Relaxed structures: amorphous Al34Hf33Si33 oxynitride with 6% N

A learned potential made each cell by melting and quenching, and DFT then relaxed it at 0 K.

A cell of the glass, with its volume free (Al12Hf12N4O60Si12), relaxed in r2SCAN+rVV10:
100
Lattice="10.5987 0 0 0 10.5987 0 0 0 10.5987" pbc="T T T"
O 2.119 3.454 0.2
Al 0.015 8.179 0.2
Hf 5.154 8.435 0.185
O 8.233 0.769 0.358
O 1.691 7.586 0.438
Si 1.669 1.865 0.517
O 6.439 2.892 0.483
Si 6.412 4.495 0.486
Hf 2.96 5.679 0.616
O 4.535 1.345 0.709
O 10.394 9.816 0.67
O 0.047 1.881 0.784
N 4.785 4.82 0.937
Si 9.675 0.594 1.022
Al 7.979 7.83 0.999
O 3.346 9.454 1.055
Si 10.295 5.564 1.23
N 9.58 7.04 1.17
O 6.341 7.218 1.276
O 5.746 10 1.553
Si 2.563 8.196 1.713
Hf 4.314 2.97 1.825
O 7.329 4.962 1.778
O 1.257 5.49 1.909
N 2.474 1.436 1.987
N 3.774 7.055 1.959
Al 4.043 0.175 2.075
O 7.911 8.891 2.395
O 9.717 4.697 2.569
O 9.513 0.602 2.708
Hf 5.443 6.174 2.85
O 1.558 8.476 2.923
Si 8.155 4.452 3.082
Al 6.233 9.407 3.2
O 2.738 3.677 3.265
O 5.622 4 3.315
O 4.919 1.729 3.354
Si 2.019 2.159 3.445
O 8.183 2.924 3.539
Al 8.88 9.728 3.516
O 0.486 2.699 3.729
O 4.309 9.916 3.707
Al 9.522 1.908 3.922
Hf 0.919 4.868 3.876
O 5.938 7.85 3.951
O 7.761 5.525 4.23
O 10.451 6.674 4.259
Si 1.058 7.852 4.348
O 7.331 10.337 4.278
O 10.221 9.128 4.436
Si 5.448 2.827 4.459
O 2.386 1.191 4.639
O 2.154 6.376 4.578
O 4.784 5.947 4.784
O 9.3 0.966 5.441
O 4.376 3.498 5.522
O 1.767 8.823 5.502
Hf 3.305 10.224 5.462
O 6.477 2.132 5.565
O 10.05 4.39 5.603
Al 3.406 5.187 5.555
Hf 8.939 6.334 5.679
Al 7.504 0.646 5.768
O 1.893 4.208 5.808
Hf 5.589 7.371 5.992
O 7.614 7.764 6.007
Hf 0.039 10.017 6.294
O 4.616 8.964 6.597
O 4.407 0.804 6.692
O 10.088 7.827 6.675
Si 0.581 4.178 6.763
O 1.656 0.373 6.983
O 3.848 6.136 7.052
O 7.052 10.126 7.084
Hf 5.038 2.727 7.371
O 6.059 4.417 7.641
O 8.41 5.725 7.556
Al 5.41 10.343 7.709
O 0.481 5.417 7.804
O 9.471 10.07 7.816
O 0.716 3.025 7.967
O 6.31 7.072 7.988
Al 0.418 7.17 7.998
O 2.031 7.735 8.121
Hf 8.253 8.524 8.084
Al 2.008 1.632 8.153
O 3.3 2.807 8.161
Si 6.952 5.583 8.265
Si 3.16 6.652 8.425
O 6.098 1.476 8.553
O 2.467 5.369 9.231
O 9.975 7.83 9.196
Al 1.074 4.238 9.371
O 5.241 9.876 9.399
O 4.096 7.062 9.705
O 1.895 1.034 9.77
O 7.073 5.293 9.859
O 7.461 8.556 10.01
O 10.417 4.779 10.432
Hf 6.323 0.923 10.459

A cell of the glass, with its volume free (Al12Hf12N4O60Si12), relaxed in r2SCAN+rVV10:
100
Lattice="10.5879 0 0 0 10.5879 0 0 0 10.5879" pbc="T T T"
Al 8.985 6.286 0.044
Si 1.758 7.292 0.133
Si 4.744 7.36 0.129
Hf 4.399 1.532 0.225
O 0.613 2.285 0.211
O 8.483 8.01 0.175
Si 3.223 4.756 0.268
O 6.358 2.121 0.424
Hf 7.686 3.646 0.365
O 4.53 5.762 0.356
O 9.548 10.573 0.443
N 9.947 4.866 0.702
Hf 7.372 0.415 0.803
O 5.325 10.518 1.172
O 5.768 7.894 1.333
Al 10.331 1.339 1.453
Si 7.49 8.027 1.517
O 8.607 1.928 1.561
O 2.533 4.412 1.738
O 1.42 7.217 1.723
O 3.66 2.145 1.954
O 1.05 0.444 2.322
O 8.089 6.749 2.281
O 3.116 9.68 2.299
Hf 0.462 4.621 2.409
N 7.447 9.516 2.41
O 7.32 3.741 2.511
Al 2.836 0.803 2.792
O 9.941 8.797 2.812
O 10.543 2.744 2.903
Hf 5.054 9.331 2.913
Hf 1.313 8.892 2.981
O 4.999 5.568 3.096
Al 8.278 2.291 3.343
Al 3.102 3.451 3.296
Si 8.809 9.731 3.485
Al 6.095 4.324 3.576
O 9.325 0.672 3.709
O 9.998 5.636 3.788
O 4.442 0.414 3.884
O 6.779 1.439 3.915
O 2.289 2.017 3.976
O 4.81 3.137 4.119
O 1.862 4.622 4.148
O 6.333 7.633 4.084
N 3.804 7.936 4.136
Al 0.579 1.407 4.18
Si 4.972 6.715 4.258
Hf 8.275 6.735 4.275
Si 5.337 1.6 4.579
O 1.221 7.653 4.657
O 1.107 10.255 4.659
O 7.306 5.034 4.817
O 8.747 2.917 4.918
O 8.515 8.914 4.9
Hf 0.701 5.732 5.448
Si 2.696 7.875 5.416
O 4.94 5.919 5.634
Si 7.857 3.801 5.873
O 0.753 1.798 6.019
O 5.107 1.274 6.16
N 9.402 6.713 6.169
O 2.484 6.498 6.339
O 6.464 3.299 6.463
Al 9.155 8.501 6.496
O 2.741 9.062 6.454
Hf 1.328 10.46 6.686
O 3.37 3.675 6.769
Al 3.778 5.415 6.773
Al 1.704 3.031 6.885
O 0.761 4.534 7.033
O 8.771 4.319 7.086
O 10.501 9.189 7.285
Si 4.529 0.426 7.449
O 2.952 0.788 7.437
Si 8.725 5.892 7.502
O 5.275 9.617 7.614
O 7.21 6.29 7.762
Hf 5.142 3.258 7.935
O 8.183 8.729 7.921
O 4.667 5.307 8.246
O 1.451 2.719 8.621
Al 6.556 8.947 8.574
O 5.023 1.387 8.724
O 0.477 0.332 8.829
O 9.594 5.942 8.912
Al 6.224 5.711 9.084
O 6.441 3.906 9.243
Hf 10.535 4.036 9.404
O 5.701 7.561 9.42
Hf 9.697 9.418 9.393
O 8.951 3.017 9.519
Si 1.391 1.416 9.629
O 7.305 10.106 9.681
O 0.574 8.085 9.956
O 3.733 3.437 10.09
O 2.685 0.704 10.218
O 2.012 5.698 10.152
O 7.337 5.665 10.565
O 3.267 7.991 10.57

A cell of the glass, with its volume free (Al12Hf12N4O60Si12), relaxed in r2SCAN+rVV10:
100
Lattice="10.7639 0 0 0 10.7639 0 0 0 10.7639" pbc="T T T"
N 9.723 1.08 0.087
O 6.693 5.051 0.217
O 0.71 7.738 0.208
Hf 6.533 3.188 0.387
Si 0.358 6.184 0.394
Si 0.131 10.751 0.558
O 1.647 5.402 1.084
Hf 1.848 3.191 1.45
O 7.267 7.266 1.42
Hf 8.959 8.205 1.423
N 1.119 1.114 1.493
O 9.902 6.197 1.562
O 3.484 10.321 1.61
Al 9.876 1.87 1.739
O 8.187 2.645 1.665
N 4.168 7.264 1.662
O 10.556 9.625 1.691
O 10.661 3.455 2.021
Al 3.005 5.951 2.142
Al 5.885 7.547 2.323
Si 2.331 0.451 2.402
O 3.394 4.299 2.537
O 5.975 3.123 2.584
O 5.639 9.275 2.796
O 3.077 1.815 2.933
Si 7.343 2.348 3.044
Hf 9.525 4.828 3.056
O 6.953 0.808 3.164
Hf 3.48 8.766 3.206
N 8.403 9.211 3.207
O 9.906 1.031 3.387
O 2.413 6.894 3.543
O 1.867 10.083 3.484
Si 6.955 9.978 3.567
Hf 4.364 3.042 3.916
O 7.954 5.677 3.889
Hf 10.305 9.745 3.911
O 5.648 6.998 3.998
O 0.123 7.828 4.012
O 8.381 3.076 4.085
O 0.347 5.229 4.066
Si 1.054 6.639 4.497
Si 6.623 5.934 4.743
Al 9.393 1.814 4.902
O 3.868 8.981 5.04
O 5.713 4.62 5.06
O 6.473 9.934 5.131
O 5.396 1.993 5.339
O 3.282 3.614 5.479
O 8.363 0.765 5.747
O 10.724 2.513 5.702
O 10.443 9.749 5.876
O 1.66 6.281 5.991
O 6.904 6.813 6.106
Hf 5.41 8.412 6.097
Al 2.3 4.663 6.402
O 9.766 6.828 6.519
Hf 6.663 0.733 6.645
Hf 5.24 3.582 6.824
O 7.245 2.886 6.906
O 4.269 7.297 7.243
Si 0.213 2.711 7.268
O 0.853 4.257 7.325
Al 8.199 6.914 7.347
Si 10.024 9.489 7.427
O 5.769 9.723 7.535
O 3.598 4.843 7.636
O 8.521 8.767 7.589
O 1.332 1.769 7.894
O 8.712 5.174 7.948
Hf 0.182 6.18 7.877
O 5.01 1.888 7.96
O 9.549 2.724 8.104
Si 7.989 3.714 8.139
O 10.018 0.087 8.246
O 6.316 4.592 8.247
O 0.318 8.41 8.204
Si 3.588 6.345 8.302
O 7.507 0.471 8.545
O 2.103 6.763 8.762
O 7.084 7.218 8.796
Al 9.013 1.237 9.164
Hf 7.146 9.31 9.177
Al 1.673 1.296 9.509
Si 4.682 1.759 9.541
Al 6.312 5.83 9.491
O 7.75 2.882 9.585
O 4.565 6.326 9.647
Al 1.472 8.564 9.594
O 3.369 0.775 9.674
O 10.565 5.597 9.79
O 3.164 8.858 10.056
O 1.103 10.345 10.062
O 4.696 3.184 10.294
O 1.818 2.852 10.359
O 5.553 8.996 10.507
O 8.555 9.145 10.542
O 5.603 0.846 10.554
Al 4.331 7.733 10.691
Al 4.258 10.281 10.703

A cell of the glass, with its volume free (Al13Hf11N3O59Si11), relaxed in r2SCAN+rVV10:
97
Lattice="10.4779 0 0 0 10.4779 0 0 0 10.4779" pbc="T T T"
O 8.371 7.731 0.038
Si 10.046 7.686 0.071
O 7.848 0.339 0.198
O 8.91 2.838 0.33
Si 9.179 4.444 0.297
O 2.53 9.982 0.287
N 10.415 9.338 0.384
Al 5.093 2.863 0.46
O 2.59 5.521 0.494
O 0.314 4.567 0.55
O 5.587 4.512 0.882
Hf 6.985 8.745 1.007
O 5.558 6.937 1.211
Al 8.398 1.584 1.447
O 8.352 5.257 1.397
O 10.379 6.93 1.563
O 4.495 2.019 1.814
Al 6.647 5.506 1.862
O 2.926 7.49 2.01
Si 10.046 9.877 1.975
O 9.884 0.97 2.078
Hf 1.617 5.683 2.213
Hf 2.823 9.712 2.284
Si 4.501 7.481 2.437
O 8.498 9.345 2.441
O 4.898 9.071 2.486
O 7.284 2.219 2.632
O 2.233 0.973 2.79
Al 9.227 6.339 2.825
O 2.487 4.121 2.882
O 7.479 6.994 2.888
O 0.738 9.224 2.911
Hf 3.375 2.455 3.334
O 10.257 4.974 3.446
O 6.993 4.716 3.527
N 4.742 6.503 3.792
Si 6.773 3.091 3.864
O 9.732 7.568 4.131
Al 8.305 8.656 4.096
O 5.163 3.149 4.238
O 1.989 6.557 4.224
Al 6.511 6.338 4.449
Al 1.022 8.147 4.423
O 2.665 9.108 4.354
O 9.656 2.528 4.566
Si 10.212 4.045 4.834
Si 3.466 6.208 4.912
O 7.128 7.874 5.178
O 8.238 10.15 5.152
O 3.119 1.498 5.251
O 7.214 2.683 5.385
O 1.228 3.72 5.477
O 3.505 4.697 5.649
Al 2.866 10.248 5.638
Al 5.164 3.906 5.887
O 6.045 5.483 5.944
Hf 8.719 1.522 6.028
O 9.326 4.815 5.961
O 1.204 0.349 6.159
Al 1.596 2.098 6.181
O 0.749 8.442 6.224
O 3.747 7.004 6.334
O 1.144 6.101 6.762
Hf 7.621 8.957 6.909
O 10.398 2.169 7.015
Al 2.076 4.58 7.007
Al 5.356 6.629 7.143
O 3.297 9.376 7.081
Si 0.391 9.763 7.085
O 5.14 2.971 7.299
O 9.353 10.168 7.35
O 2.568 2.854 7.49
O 8.628 7.447 7.507
O 5.825 8.275 7.452
Hf 9.762 5.869 7.645
Hf 2.226 7.557 7.812
O 6.669 10.45 8.168
O 8.266 1.881 8.262
Si 3.979 2.519 8.303
O 0.711 4.25 8.379
O 2.823 5.524 8.456
O 1.17 9.462 8.504
O 5.688 5.76 8.575
Hf 4.671 9.556 8.637
O 3.989 0.97 8.687
Hf 10.062 2.637 8.905
O 8.892 4.708 9.194
O 3.729 7.74 9.181
Si 7.222 1.063 9.27
N 0.457 6.91 9.298
O 0.712 1.254 9.693
O 3.978 3.472 9.662
Al 1.385 5.307 9.696
O 6.229 2.101 9.917
Hf 4.392 5.695 9.953
Si 1.128 10.206 10.009
O 5.633 9.374 10.35

A cell of the glass, with its volume free (Al12Hf12N4O60Si12), relaxed in r2SCAN+rVV10:
100
Lattice="10.71 0 0 0 10.71 0 0 0 10.71" pbc="T T T"
Hf 0.32 4.634 0.037
O 7.321 5.215 0.314
Si 8.429 6.379 0.33
O 4.954 6.518 0.391
O 2.203 5.925 0.609
O 6.923 2.041 0.746
O 0.317 7.855 0.719
N 4.639 0.438 0.78
Si 6.33 0.477 0.936
O 1.779 0.733 0.922
Al 4.026 9.324 1.006
O 9.697 5.728 1.085
O 7.695 7.676 1.096
Al 8.276 9.448 1.169
Hf 0.507 10.007 1.186
Hf 3.177 2 1.289
O 1.231 3.239 1.384
O 4.201 3.836 1.447
Si 1.639 7.206 1.42
O 2.479 8.622 1.42
Al 6.043 7.135 1.547
O 10.036 1.149 1.829
O 5.099 8.488 2.136
N 7.203 10.616 2.282
Si 0.199 2.43 2.387
O 9.598 9.3 2.431
Hf 8.099 1.955 2.583
O 9.615 3.403 2.594
O 7.152 3.763 2.847
O 1.259 6.734 2.909
Hf 5.227 4.381 3.141
O 6.291 6.255 3.087
O 3.358 1.466 3.18
O 1.372 10.252 3.184
O 3.908 5.804 3.596
Hf 8.673 5.012 3.706
O 0.936 2.048 3.791
O 8.95 6.896 3.783
Al 9.565 8.464 3.931
Si 2.08 0.879 3.983
Al 2.418 6.431 4.138
Al 7.122 10.449 4.215
Hf 5.098 7.608 4.268
O 7.739 1.371 4.379
O 3.085 8.06 4.47
O 10.396 4.495 4.632
Al 1.837 9.253 4.561
O 4.967 3.292 4.709
O 5.909 9.3 4.702
O 0.341 8.405 4.973
O 8.526 9.456 5.069
N 2.389 0.045 5.424
O 7.738 4.72 5.408
O 1.888 5.761 5.645
Si 0.478 4.897 5.898
O 5.112 0.877 5.954
Si 5.039 2.481 6.119
O 5.013 6.804 6.1
Al 3.848 10.553 6.501
Al 0.178 7.808 6.584
O 7.921 7.44 6.688
Si 8.317 8.988 6.663
Si 7.694 3.897 6.771
O 10.531 6.107 6.831
O 6.404 2.938 6.887
O 3.678 2.812 6.973
O 9.106 3.124 7.071
O 1.109 3.949 7.071
O 3.941 8.857 7.34
O 9.805 8.883 7.456
O 7.461 10.031 7.475
Si 4.706 7.371 7.577
O 1.498 7.964 7.755
Hf 1.757 5.764 8.017
O 3.035 0.313 8.12
O 7.502 4.872 8.107
Hf 2.178 2.393 8.182
Al 7.486 6.639 8.169
O 0.282 1.712 8.388
O 3.638 6.372 8.432
Si 9.59 2.508 8.539
O 5.979 7.404 8.538
Al 2.559 9.282 8.603
Al 7.146 0.258 8.86
O 5.516 0.821 8.867
O 8.169 1.704 8.975
O 2.145 4.196 9.371
O 0.456 6.245 9.408
O 8.64 7.02 9.532
Hf 10.49 8.266 9.467
O 5.373 3.924 9.612
Si 4.168 0.488 9.652
O 1.222 9.579 9.725
N 9.571 3.662 9.793
O 3.309 1.925 9.872
Hf 7.246 3.532 9.942
O 3.83 9.515 9.902
Hf 3.985 5.046 10.413
O 7.063 10.213 10.511
O 9.529 9.659 10.608

A cell of the glass, with its volume free (Al12Hf12N4O60Si12), relaxed in r2SCAN+rVV10:
100
Lattice="10.9023 0 0 0 10.9023 0 0 0 10.9023" pbc="T T T"
O 3.348 0.943 0.161
Al 4.984 6.931 0.426
O 0.845 2.138 0.64
O 5.24 3.171 0.552
O 3.611 5.748 0.629
O 6.7 6.522 0.688
O 1.147 10.532 0.744
O 8.971 2.054 0.853
O 8.711 8.018 0.952
O 9.844 5.594 1.244
Hf 10.471 3.5 1.271
O 1.564 4.45 1.337
O 7.84 10.79 1.595
Hf 4.907 1.501 1.712
Al 8.174 6.062 1.678
O 4.272 8.047 1.691
O 7.805 4.416 2.201
Al 0.855 10.375 2.437
O 3.373 2.377 2.55
Hf 3.323 4.428 2.515
O 4.699 10.643 2.486
Hf 8.338 9.025 2.577
O 6.659 2.158 2.74
Hf 8.695 1.404 2.784
Al 2.841 7.78 2.836
Si 4.905 9.103 2.936
O 1.449 8.833 3.017
O 6.472 8.863 3.008
O 10.119 2.7 3.087
O 5.259 4.544 3.057
O 10.052 10.45 3.075
Si 6.693 3.807 3.151
O 2.421 6.154 3.193
O 8.229 6.924 3.194
O 1.784 0.399 3.715
O 2.144 3.867 4.132
N 3.849 8.619 4.13
O 10.59 6.757 4.232
Hf 2.815 1.994 4.632
Si 9.054 7.062 4.591
O 8.576 0.555 4.739
O 7.313 3.636 4.701
Hf 1.126 5.541 4.724
O 8.835 8.701 4.657
O 4.627 2.523 4.895
Hf 2.269 9.696 4.891
Al 9.824 10.091 5.051
O 10.487 4.376 5.468
O 8.337 6.111 5.684
O 3.575 0.215 5.86
Al 5.958 2.962 5.853
Al 8.619 4.31 5.894
O 2.2 6.614 5.931
N 0.445 9.554 5.919
Si 8.146 1.116 6.249
O 1.493 2.11 6.185
Al 10.837 2.87 6.318
O 6.602 1.436 6.475
N 9.068 2.478 6.576
O 5.941 4.386 6.777
O 3.069 8.974 6.811
O 9.885 7.578 7.006
O 8.74 10.648 6.99
O 5.54 9.335 7.123
Si 4.191 10.182 7.052
O 3.197 4.13 7.186
Si 2.679 7.431 7.206
Si 0.133 8.647 7.351
Al 8.638 6.537 7.627
O 8.626 4.769 7.682
Al 4.626 4.956 7.703
O 4.114 6.791 7.758
O 0.196 3.354 8.011
O 7.13 7.289 8.125
O 1.364 7.772 8.067
Al 5.527 7.921 8.143
Hf 2.107 2.899 8.261
O 10.548 9.646 8.559
Si 9.163 10.456 8.589
O 4.011 10.751 8.572
Hf 9.137 3.173 8.752
O 4.569 2.318 9.07
O 1.698 1.142 9.246
O 9.274 1.112 9.167
O 5.303 4.836 9.343
O 9.154 6.753 9.466
O 7.17 2.749 9.645
N 7.989 9.88 9.648
Si 4.369 0.847 9.761
O 2.407 4.091 9.791
Si 5.635 3.375 9.9
O 5.423 7.971 9.926
Hf 7.605 7.89 10.14
O 10.047 4.165 10.194
O 1.113 6.335 10.441
Al 10.322 5.94 10.479
O 5.7 0.579 10.692
Hf 7.746 0.781 10.654
Si 1.639 0.944 10.847
Si 2.155 5.212 10.894
